Relaxed structures: Cmcm CaPtO3(110) on P42/nmc HfO2(100)

1 cell of CaPtO3(110) on 2 of HfO2(100), with [1-10] along [001]; the film is strained by −0.3% and −3.1% in the plane and +1.0% along its normal. The learned potential PET-MAD placed the film on the substrate, for up to three pairs of terminations. DFT then relaxed up to 6 Å on each side of the interface, with the rest of the substrate held and the rest of the film rigid, and the same atoms of each slab alone.

The interface (16 Ca, 22 Hf, 92 O and 16 Pt atoms), relaxed in r2SCAN+rVV10:
146
Lattice="0 5.1523 0 -7.1284 0 0 0 0 57.6" pbc="T T F"
O -5.346 0.911 7.124
O -1.782 0.911 7.124
O -5.348 3.343 7.189
O -1.783 3.343 7.189
Hf -3.565 2.046 7.464
Hf -0.001 2.046 7.464
Hf -5.346 4.676 8.729
Hf -1.782 4.676 8.729
O -7.127 0.693 8.976
O -3.563 0.693 8.976
O -3.565 3.313 9.023
O -0.001 3.313 9.023
O -5.348 4.135 10.789
O -1.784 4.135 10.789
O -5.346 1.568 10.945
O -1.782 1.568 10.945
Hf -7.126 2.522 10.955
Hf -3.562 2.522 10.955
Hf -5.346 0 12.629
Hf -1.782 0 12.629
O -3.564 1.038 12.629
O 0 1.038 12.629
O -3.564 3.615 12.629
O 0 3.615 12.629
O -5.346 1.538 14.411
O -1.782 1.538 14.411
Hf -3.564 2.576 14.411
Hf 0 2.576 14.411
O -5.346 4.114 14.411
O -1.782 4.114 14.411
Hf -5.346 0 16.193
Hf -1.782 0 16.193
O -3.564 1.038 16.193
O 0 1.038 16.193
O -3.564 3.615 16.193
O 0 3.615 16.193
O -5.346 1.538 17.975
O -1.782 1.538 17.975
Hf -3.564 2.576 17.975
Hf 0 2.576 17.975
O -5.346 4.114 17.975
O -1.782 4.114 17.975
Hf -5.346 0 19.757
Hf -1.782 0 19.757
O -3.564 1.038 19.757
O 0 1.038 19.757
O -3.564 3.615 19.757
O 0 3.615 19.757
O -1.778 1.633 21.336
Hf -3.546 2.581 21.55
O -5.333 4.076 21.474
O -5.339 1.491 21.61
Hf -0.015 2.57 21.553
O -1.809 4.107 21.633
Hf -5.353 0.036 23.199
O -3.417 0.946 23.209
O -0.09 1.039 23.23
O -6.894 3.646 23.439
O -3.895 3.55 23.51
Hf -1.693 4.858 23.552
O -5.313 1.236 25.02
Hf -3.369 2.108 24.992
O -1.815 3.439 24.959
O -1.744 0.946 25.134
Hf -0.092 2.283 25.137
O -6.39 3.848 26.266
O -3.359 1.802 27.017
O -0.25 1.663 27.09
Ca -5.381 0.523 27.337
O -1.811 4.076 27.751
Pt -7.106 3.347 28.103
Pt -3.537 3.359 28.216
O -5.352 2.567 28.476
Ca -1.796 0.957 28.684
O -6.823 5.032 29.258
O -3.927 5.063 29.285
O -0.466 2.663 29.988
O -3.366 2.649 30.105
Ca -5.456 1.454 30.413
O -1.857 5.128 30.805
Pt -0.08 4.306 31.13
Pt -3.642 4.323 31.164
O -5.429 3.489 31.431
Ca -1.835 1.965 31.866
O -6.853 0.811 32.277
O -3.972 0.835 32.278
O -3.311 3.579 33.026
O -0.419 3.575 33.024
Ca -5.417 2.416 33.406
O -1.853 0.911 33.883
Pt -3.635 0.093 34.157
Pt -0.072 0.092 34.157
O -5.419 4.429 34.431
Ca -1.85 2.922 34.909
O -6.85 1.762 35.289
O -3.959 1.758 35.287
O -3.311 4.531 36.05
O -0.419 4.527 36.048
Ca -5.417 3.368 36.43
O -1.853 1.863 36.907
Pt -3.635 1.045 37.181
Pt -0.072 1.044 37.181
O -5.419 0.228 37.455
Ca -1.85 3.874 37.933
O -6.85 2.714 38.313
O -3.959 2.71 38.311
O -3.311 0.331 39.074
O -0.419 0.326 39.072
Ca -5.417 4.32 39.454
O -1.853 2.815 39.931
Pt -3.635 1.997 40.205
Pt -0.072 1.996 40.205
O -5.419 1.18 40.479
Ca -1.85 4.826 40.957
O -6.85 3.666 41.337
O -3.959 3.662 41.335
O -3.311 1.283 42.098
O -0.419 1.278 42.096
Ca -5.417 0.119 42.478
O -1.853 3.767 42.956
Pt -3.635 2.949 43.229
Pt -0.072 2.948 43.229
O -5.419 2.132 43.503
Ca -1.85 0.626 43.981
O -6.85 4.618 44.361
O -3.959 4.614 44.359
O -3.311 2.235 45.122
O -0.419 2.23 45.12
Ca -5.418 1.113 45.537
O -1.855 4.708 45.961
Pt -3.64 3.893 46.257
Pt -0.069 3.891 46.257
O -5.419 3.09 46.626
Ca -1.858 1.646 46.942
O -6.883 0.396 47.334
O -3.953 0.399 47.332
O -3.32 3.256 48.168
O -0.396 3.254 48.165
O -1.859 0.65 48.902
Ca -5.421 2.326 48.894
Pt -3.679 5.087 49.252
Pt -0.038 5.086 49.253
O -5.423 4.381 49.76
Ca -1.86 2.55 50.024
O -7.031 1.399 50.435
O -3.817 1.399 50.438

The strained slab of Cmcm CaPtO3(110) alone (16 Ca, 48 O and 16 Pt atoms), relaxed in r2SCAN+rVV10:
80
Lattice="0 5.1523 0 -7.1284 0 0 0 0 38.4" pbc="T T F"
O -3.448 1.681 7.516
O -0.231 1.681 7.517
Ca -5.404 0.503 7.907
O -1.839 3.872 8.156
Pt -3.595 3.156 8.668
Pt -0.084 3.156 8.668
Ca -1.839 0.756 9.034
O -5.404 2.413 9.022
O -6.858 4.981 9.738
O -3.948 4.981 9.737
O -3.302 2.669 10.573
O -0.378 2.669 10.573
Ca -5.403 1.403 10.96
O -1.839 5.133 11.279
Pt -3.62 4.319 11.643
Pt -0.059 4.318 11.643
O -5.404 3.488 11.93
Ca -1.839 1.955 12.366
O -6.848 0.832 12.78
O -3.952 0.834 12.779
O -3.29 3.592 13.53
O -0.399 3.587 13.528
Ca -5.397 2.429 13.911
O -1.833 0.924 14.388
Pt -3.615 0.106 14.662
Pt -0.052 0.105 14.662
O -5.399 4.441 14.935
Ca -1.83 2.935 15.413
O -6.83 1.775 15.794
O -3.939 1.771 15.792
O -3.29 4.544 16.554
O -0.399 4.539 16.552
Ca -5.397 3.38 16.935
O -1.833 1.876 17.412
Pt -3.615 1.058 17.686
Pt -0.052 1.057 17.686
O -5.399 0.241 17.959
Ca -1.83 3.887 18.437
O -6.83 2.727 18.818
O -3.939 2.723 18.816
O -3.29 0.344 19.578
O -0.399 0.339 19.576
Ca -5.397 4.332 19.959
O -1.833 2.828 20.436
Pt -3.615 2.009 20.71
Pt -0.052 2.009 20.71
O -5.399 1.193 20.983
Ca -1.83 4.839 21.461
O -6.83 3.678 21.842
O -3.939 3.675 21.84
O -3.29 1.296 22.602
O -0.399 1.291 22.6
Ca -5.397 0.132 22.983
O -1.833 3.779 23.46
Pt -3.615 2.961 23.734
Pt -0.052 2.961 23.734
O -5.399 2.145 24.007
Ca -1.83 0.638 24.485
O -6.83 4.63 24.866
O -3.939 4.627 24.864
O -3.29 2.247 25.626
O -0.399 2.243 25.624
Ca -5.398 1.126 26.041
O -1.834 4.721 26.466
Pt -3.62 3.905 26.761
Pt -0.049 3.903 26.761
O -5.399 3.103 27.131
Ca -1.838 1.658 27.447
O -6.862 0.409 27.838
O -3.933 0.412 27.837
O -3.3 3.268 28.673
O -0.376 3.266 28.669
O -1.839 0.663 29.406
Ca -5.401 2.339 29.399
Pt -3.659 5.1 29.757
Pt -0.017 5.099 29.758
O -5.403 4.394 30.264
Ca -1.84 2.562 30.528
O -7.011 1.412 30.94
O -3.796 1.411 30.942

The interface (16 Ca, 22 Hf, 92 O and 16 Pt atoms), relaxed in r2SCAN+rVV10:
146
Lattice="0 5.1523 0 -7.1284 0 0 0 0 57.6" pbc="T T F"
O -5.346 0.911 6.737
O -1.782 0.911 6.737
O -5.348 3.343 6.802
O -1.783 3.343 6.802
Hf -3.565 2.046 7.077
Hf -0.001 2.046 7.077
Hf -5.346 4.676 8.341
Hf -1.782 4.676 8.341
O -7.127 0.693 8.589
O -3.563 0.693 8.589
O -3.565 3.313 8.636
O -0.001 3.313 8.636
O -5.348 4.135 10.402
O -1.784 4.135 10.402
O -5.346 1.568 10.558
O -1.782 1.568 10.558
Hf -7.126 2.522 10.568
Hf -3.562 2.522 10.568
Hf -5.346 0 12.241
Hf -1.782 0 12.241
O -3.564 1.038 12.241
O 0 1.038 12.241
O -3.564 3.615 12.241
O 0 3.615 12.241
O -5.346 1.538 14.023
O -1.782 1.538 14.023
Hf -3.564 2.576 14.023
Hf 0 2.576 14.023
O -5.346 4.114 14.023
O -1.782 4.114 14.023
Hf -5.346 0 15.806
Hf -1.782 0 15.806
O -3.564 1.038 15.806
O 0 1.038 15.806
O -3.564 3.615 15.806
O 0 3.615 15.806
O -5.346 1.538 17.588
O -1.782 1.538 17.588
Hf -3.564 2.576 17.588
Hf 0 2.576 17.588
O -5.346 4.114 17.588
O -1.782 4.114 17.588
Hf -5.346 0 19.37
Hf -1.782 0 19.37
O -3.564 1.038 19.37
O 0 1.038 19.37
O -3.564 3.615 19.37
O 0 3.615 19.37
O -5.312 1.499 21.075
Hf -3.634 2.617 21.132
O -1.622 4.209 21.149
Hf -0.056 2.642 21.244
O -5.442 4.043 21.163
O -1.88 1.595 21.341
O -3.487 3.891 22.753
O -6.968 1.176 22.886
Hf -5.387 5.096 22.886
Hf -1.748 0.183 23.053
O -0.099 3.825 23.062
O -3.86 1.278 23.252
O -1.663 1.793 24.392
Hf -3.428 2.79 24.586
O -5.254 4.037 24.718
O -2.028 4.264 24.88
Hf -0.222 3.096 25.005
O -6.398 1.73 26.084
O -3.686 1.823 26.32
Ca -5.146 0.077 26.733
O -0.074 4.091 26.827
O -1.323 1.75 27.615
Pt -6.657 2.52 27.944
Pt -3.124 2.489 28.056
O -4.839 3.409 28.139
Ca -1.167 4.921 28.65
O -6.178 0.882 29.075
O -3.237 0.856 29.162
O -6.899 3.277 29.843
O -2.628 3.294 29.875
Ca -4.786 4.458 30.165
O -1.163 0.797 30.703
Pt -6.516 1.621 30.966
Pt -2.945 1.616 31.002
O -4.734 2.456 31.223
Ca -1.166 3.945 31.708
O -6.155 5.116 32.102
O -3.287 5.104 32.112
O -6.853 2.359 32.85
O -2.616 2.354 32.852
Ca -4.723 3.518 33.233
O -1.159 5.023 33.71
Pt -6.506 0.689 33.984
Pt -2.941 0.689 33.984
O -4.725 1.505 34.257
Ca -1.156 3.011 34.735
O -6.156 4.172 35.116
O -3.265 4.176 35.114
O -6.853 1.407 35.874
O -2.616 1.403 35.876
Ca -4.723 2.566 36.257
O -1.159 4.071 36.734
Pt -6.506 4.89 37.008
Pt -2.941 4.889 37.008
O -4.725 0.553 37.281
Ca -1.156 2.06 37.759
O -6.156 3.22 38.14
O -3.265 3.224 38.138
O -6.853 0.456 38.898
O -2.616 0.451 38.9
Ca -4.723 1.614 39.281
O -1.159 3.119 39.758
Pt -6.506 3.938 40.032
Pt -2.941 3.937 40.032
O -4.725 4.754 40.305
Ca -1.156 1.108 40.783
O -6.156 2.268 41.164
O -3.265 2.272 41.162
O -6.853 4.656 41.922
O -2.616 4.651 41.924
Ca -4.723 0.662 42.305
O -1.159 2.167 42.782
Pt -6.506 2.986 43.056
Pt -2.941 2.985 43.056
O -4.725 3.802 43.329
Ca -1.156 0.156 43.807
O -6.156 1.316 44.188
O -3.265 1.32 44.186
O -6.853 3.704 44.946
O -2.616 3.699 44.948
Ca -4.696 4.856 45.344
O -1.16 1.214 45.809
Pt -2.947 2.017 46.062
Pt -6.51 2.056 46.073
O -4.726 2.845 46.358
Ca -1.165 4.362 46.882
O -6.184 0.401 47.168
O -3.272 0.366 47.235
O -2.596 2.742 47.908
O -6.785 2.761 47.983
Ca -4.647 3.816 48.44
O -1.007 0.195 48.935
Pt -6.255 0.994 49.075
Pt -2.695 1.195 49.147
O -4.553 1.849 49.535
Ca -0.628 3.473 50.14
O -5.855 4.651 50.207
O -1.997 1.785 50.79

The strained slab of Cmcm CaPtO3(110) alone (16 Ca, 48 O and 16 Pt atoms), relaxed in r2SCAN+rVV10:
80
Lattice="0 5.1523 0 -7.1284 0 0 0 0 38.4" pbc="T T F"
O -3.414 1.81 6.976
Ca -4.856 0.19 7.589
O -6.764 4.158 7.564
O -0.901 1.797 8.231
Pt -2.751 2.475 8.592
Pt -6.337 2.66 8.666
O -4.457 3.471 8.788
Ca -0.846 4.981 9.31
O -5.796 0.911 9.741
O -2.873 0.939 9.837
O -2.174 3.324 10.498
O -6.399 3.287 10.572
Ca -4.305 4.483 10.834
O -0.735 0.835 11.362
Pt -6.077 1.635 11.651
Pt -2.513 1.672 11.66
O -4.299 2.487 11.908
Ca -0.759 3.985 12.384
O -5.734 5.13 12.775
O -2.863 5.152 12.781
O -6.42 2.389 13.525
O -2.183 2.385 13.527
Ca -4.29 3.548 13.907
O -0.726 5.053 14.385
Pt -6.073 0.719 14.658
Pt -2.508 0.719 14.659
O -4.292 1.536 14.932
Ca -0.723 3.042 15.41
O -5.723 4.202 15.79
O -2.832 4.206 15.789
O -6.42 1.437 16.549
O -2.183 1.433 16.551
Ca -4.29 2.596 16.931
O -0.726 4.101 17.409
Pt -6.073 4.92 17.682
Pt -2.508 4.919 17.683
O -4.292 0.584 17.956
Ca -0.723 2.09 18.434
O -5.723 3.25 18.814
O -2.832 3.254 18.812
O -6.42 0.486 19.573
O -2.183 0.481 19.575
Ca -4.29 1.645 19.956
O -0.726 3.149 20.433
Pt -6.073 3.968 20.706
Pt -2.508 3.967 20.706
O -4.292 4.784 20.98
Ca -0.723 1.138 21.458
O -5.723 2.298 21.838
O -2.832 2.302 21.837
O -6.42 4.686 22.597
O -2.183 4.681 22.599
Ca -4.29 0.693 22.98
O -0.726 2.197 23.457
Pt -6.073 3.016 23.731
Pt -2.508 3.015 23.731
O -4.292 3.832 24.004
Ca -0.723 0.186 24.482
O -5.723 1.346 24.863
O -2.832 1.35 24.861
O -6.42 3.734 25.621
O -2.183 3.729 25.623
Ca -4.263 4.886 26.018
O -0.727 1.244 26.484
Pt -2.514 2.047 26.737
Pt -6.077 2.087 26.748
O -4.292 2.875 27.033
Ca -0.732 4.392 27.557
O -5.75 0.431 27.843
O -2.839 0.396 27.91
O -2.163 2.772 28.582
O -6.351 2.791 28.658
Ca -4.214 3.846 29.115
O -0.574 0.225 29.61
Pt -5.822 1.024 29.75
Pt -2.262 1.225 29.821
O -4.12 1.879 30.209
Ca -0.194 3.503 30.815
O -5.422 4.681 30.882
O -1.564 1.815 31.465
